Relaxed structures: R-3m GeSb2Te4(0001) on Fm-3m SrO(100)

5 cells of GeSb2Te4(0001) on 6 of SrO(100), with [10-10] along [011]; the film is strained by +2.6% and −1.3% in the plane and −0.6% along its normal. The learned potential PET-MAD placed the film on the substrate, for up to three pairs of terminations. DFT then relaxed up to 6 Å on each side of the interface, with the rest of the substrate held and the rest of the film rigid, and the same atoms of each slab alone.

The interface (10 Ge, 42 O, 20 Sb, 42 Sr and 40 Te atoms), relaxed in r2SCAN+rVV10:
154
Lattice="-7.2816 0 0 -3.6408 -10.9224 0 0 0 57.6" pbc="T T F"
Sr -7.282 -7.282 7.198
Sr -3.641 -7.282 7.198
Sr -7.282 -3.641 7.198
Sr -3.641 -3.641 7.198
Sr -3.641 0 7.198
Sr 0 0 7.198
O -9.103 -9.106 7.268
O -5.462 -9.106 7.268
O -5.462 -5.466 7.268
O -1.822 -5.466 7.268
O -5.462 -1.825 7.268
O -1.821 -1.825 7.268
O -7.283 -10.921 9.749
O -3.642 -10.921 9.749
Sr -9.102 -9.1 9.748
Sr -5.461 -9.1 9.748
O -7.283 -7.28 9.749
O -3.642 -7.28 9.749
Sr -5.461 -5.46 9.748
Sr -1.82 -5.46 9.748
O -7.283 -3.639 9.749
O -3.642 -3.639 9.749
Sr -5.461 -1.819 9.748
Sr -1.82 -1.819 9.748
O -9.102 -9.102 12.329
O -5.461 -9.102 12.329
Sr -7.282 -7.282 12.329
Sr -3.641 -7.282 12.329
O -5.461 -5.461 12.329
O -1.82 -5.461 12.329
Sr -7.282 -3.641 12.329
Sr -3.641 -3.641 12.329
O -5.461 -1.82 12.329
O -1.82 -1.82 12.329
Sr -3.641 0 12.329
Sr 0 0 12.329
Sr -9.102 -9.102 14.904
Sr -5.461 -9.102 14.904
O -7.282 -7.282 14.904
O -3.641 -7.282 14.904
Sr -5.461 -5.461 14.904
Sr -1.82 -5.461 14.904
O -7.282 -3.641 14.904
O -3.641 -3.641 14.904
Sr -5.461 -1.82 14.904
Sr -1.82 -1.82 14.904
O -3.641 0 14.904
O 0 0 14.904
O -9.102 -9.102 17.478
O -5.461 -9.102 17.478
Sr -7.282 -7.282 17.478
Sr -3.641 -7.282 17.478
O -5.461 -5.461 17.478
O -1.82 -5.461 17.478
Sr -7.282 -3.641 17.478
Sr -3.641 -3.641 17.478
O -5.461 -1.82 17.478
O -1.82 -1.82 17.478
Sr -3.641 0 17.478
Sr 0 0 17.478
Sr -9.103 -9.102 20.049
Sr -5.45 -9.102 20.051
O -7.276 -7.283 20.067
O -3.636 -7.281 20.082
Sr -9.1 -5.462 20.05
Sr -5.453 -5.461 20.05
O -7.277 -3.643 20.074
O -3.636 -3.639 20.075
Sr -5.459 -1.82 20.05
Sr -1.812 -1.82 20.05
O -7.277 -0.001 20.082
O -3.635 0.001 20.067
O -9.098 -9.102 22.527
O -5.455 -9.102 22.535
O -9.098 -5.46 22.531
O -5.455 -5.464 22.533
O -5.457 -1.821 22.531
O -1.815 -1.818 22.533
Sr -7.272 -10.916 22.588
Sr -7.272 -7.288 22.588
Sr -3.628 -7.276 22.631
Sr -7.27 -3.654 22.608
Sr -3.629 -3.628 22.609
Sr -7.268 -0.007 22.631
Te -4.063 -9.107 25.961
Te -7.731 -6.917 26.04
Te -4.076 -4.753 25.992
Te -7.716 -2.538 25.992
Te -4.09 -0.375 26.04
Sb -8.929 -9.11 27.69
Sb -5.269 -6.946 27.705
Sb -1.638 -4.712 27.688
Sb -5.278 -2.586 27.689
Sb -1.628 -0.354 27.704
Te -6.399 -9.107 29.68
Te -2.764 -6.915 29.695
Te -6.401 -4.752 29.684
Te -2.76 -2.541 29.684
Te -6.404 -0.378 29.696
Ge -3.93 -9.113 31.362
Ge -7.571 -6.928 31.362
Ge -3.93 -4.744 31.362
Ge -7.571 -2.559 31.362
Ge -3.93 -0.375 31.362
Te -8.774 -9.111 33.043
Te -5.133 -6.927 33.043
Te -8.774 -4.742 33.043
Te -5.133 -2.558 33.043
Te -1.492 -0.373 33.043
Sb -6.335 -9.113 35.039
Sb -2.694 -6.928 35.039
Sb -6.335 -4.744 35.039
Sb -2.694 -2.559 35.039
Sb -6.335 -0.375 35.039
Te -3.889 -9.11 36.725
Te -7.529 -6.926 36.725
Te -3.889 -4.741 36.725
Te -7.529 -2.557 36.725
Te -3.889 -0.372 36.725
Te -8.828 -9.113 39.664
Te -5.187 -6.928 39.664
Te -8.828 -4.744 39.664
Te -5.187 -2.559 39.664
Te -1.546 -0.375 39.664
Sb -6.381 -9.11 41.353
Sb -2.74 -6.926 41.353
Sb -6.381 -4.741 41.353
Sb -2.74 -2.557 41.353
Sb -6.381 -0.372 41.353
Te -3.941 -9.112 43.351
Te -7.581 -6.928 43.351
Te -3.941 -4.743 43.351
Te -7.581 -2.559 43.351
Te -3.94 -0.374 43.351
Ge -8.784 -9.113 45.035
Ge -5.143 -6.928 45.035
Ge -8.784 -4.744 45.035
Ge -5.143 -2.559 45.035
Ge -1.502 -0.375 45.035
Te -6.307 -9.11 46.681
Te -2.666 -6.925 46.681
Te -6.307 -4.741 46.681
Te -2.666 -2.556 46.681
Te -6.307 -0.372 46.681
Sb -3.844 -9.113 48.683
Sb -7.484 -6.928 48.683
Sb -3.844 -4.744 48.683
Sb -7.484 -2.56 48.683
Sb -3.844 -0.375 48.683
Te -8.665 -9.112 50.368
Te -5.024 -6.928 50.368
Te -8.665 -4.743 50.368
Te -5.024 -2.559 50.368
Te -1.383 -0.374 50.368

The strained slab of R-3m GeSb2Te4(0001) alone (10 Ge, 20 Sb and 40 Te atoms), relaxed in r2SCAN+rVV10:
70
Lattice="-7.2816 0 0 -3.6408 -10.9224 0 0 0 38.4" pbc="T T F"
Te -4.052 -9.104 7.017
Te -7.692 -6.92 7.017
Te -4.051 -4.735 7.017
Te -7.692 -2.551 7.017
Te -4.052 -0.366 7.017
Sb -8.865 -9.108 8.698
Sb -5.225 -6.923 8.698
Sb -1.584 -4.739 8.698
Sb -5.225 -2.555 8.698
Sb -1.584 -0.37 8.698
Te -6.403 -9.105 10.695
Te -2.762 -6.92 10.695
Te -6.403 -4.736 10.695
Te -2.762 -2.551 10.695
Te -6.403 -0.367 10.695
Ge -3.927 -9.109 12.365
Ge -7.567 -6.925 12.365
Ge -3.927 -4.74 12.365
Ge -7.567 -2.556 12.365
Ge -3.927 -0.371 12.365
Te -8.771 -9.108 14.046
Te -5.13 -6.923 14.046
Te -8.771 -4.739 14.046
Te -5.13 -2.554 14.046
Te -1.489 -0.37 14.046
Sb -6.332 -9.11 16.042
Sb -2.691 -6.925 16.042
Sb -6.332 -4.741 16.042
Sb -2.691 -2.556 16.042
Sb -6.332 -0.372 16.042
Te -3.886 -9.107 17.727
Te -7.526 -6.922 17.727
Te -3.886 -4.738 17.727
Te -7.526 -2.553 17.727
Te -3.886 -0.369 17.727
Te -8.825 -9.109 20.666
Te -5.184 -6.925 20.666
Te -8.825 -4.74 20.666
Te -5.184 -2.556 20.666
Te -1.543 -0.371 20.666
Sb -6.378 -9.107 22.356
Sb -2.737 -6.922 22.356
Sb -6.378 -4.738 22.356
Sb -2.737 -2.553 22.356
Sb -6.378 -0.369 22.356
Te -3.937 -9.109 24.353
Te -7.578 -6.924 24.353
Te -3.937 -4.74 24.353
Te -7.578 -2.555 24.353
Te -3.937 -0.371 24.353
Ge -8.781 -9.109 26.038
Ge -5.14 -6.925 26.038
Ge -8.781 -4.74 26.038
Ge -5.14 -2.556 26.038
Ge -1.499 -0.371 26.038
Te -6.304 -9.106 27.684
Te -2.663 -6.922 27.684
Te -6.304 -4.737 27.684
Te -2.663 -2.553 27.684
Te -6.304 -0.368 27.684
Sb -3.841 -9.11 29.686
Sb -7.481 -6.925 29.686
Sb -3.841 -4.741 29.686
Sb -7.481 -2.556 29.686
Sb -3.841 -0.372 29.686
Te -8.662 -9.109 31.37
Te -5.021 -6.924 31.37
Te -8.662 -4.74 31.37
Te -5.021 -2.555 31.37
Te -1.38 -0.371 31.37
